Relaxed structures: Fm-3m Xe(100) on Fm-3m SrS(100)

1 cell of Xe(100) on 1 of SrS(100), with [01-1] along [011]; the film is strained by −1.6% and −1.6% in the plane and +2.4% along its normal. The learned potential PET-MAD placed the film on the substrate, for up to three pairs of terminations. DFT then relaxed up to 6 Å on each side of the interface, with the rest of the substrate held and the rest of the film rigid, and the same atoms of each slab alone.

The interface (S6Sr6Xe6), relaxed in r2SCAN+rVV10:
18
Lattice="4.2603 0 0 0 4.2603 0 0 0 48" pbc="T T F"
S 0.004 0.003 6.725
Sr 2.134 2.133 6.771
Sr 0.005 0.004 9.713
S 2.133 2.134 9.728
S 0 0 12.735
Sr 2.13 2.13 12.735
Sr 0 0 15.748
S 2.13 2.13 15.748
Sr 2.129 2.128 18.77
S 4.259 4.258 18.757
Sr 4.258 4.257 21.708
S 2.128 2.127 21.785
Xe 4.245 4.249 25.376
Xe 2.107 2.107 28.527
Xe 4.236 4.237 31.675
Xe 2.106 2.107 34.809
Xe 4.223 4.23 38.023
Xe 2.083 2.111 41.242

The strained slab of Fm-3m Xe(100) alone (Xe6), relaxed in r2SCAN+rVV10:
6
Lattice="4.2603 0 0 0 4.2603 0 0 0 30.24" pbc="T T F"
Xe 4.215 4.235 7.126
Xe 2.094 2.1 10.349
Xe 4.237 4.237 13.547
Xe 2.107 2.107 16.681
Xe 4.224 4.23 19.895
Xe 2.084 2.111 23.114
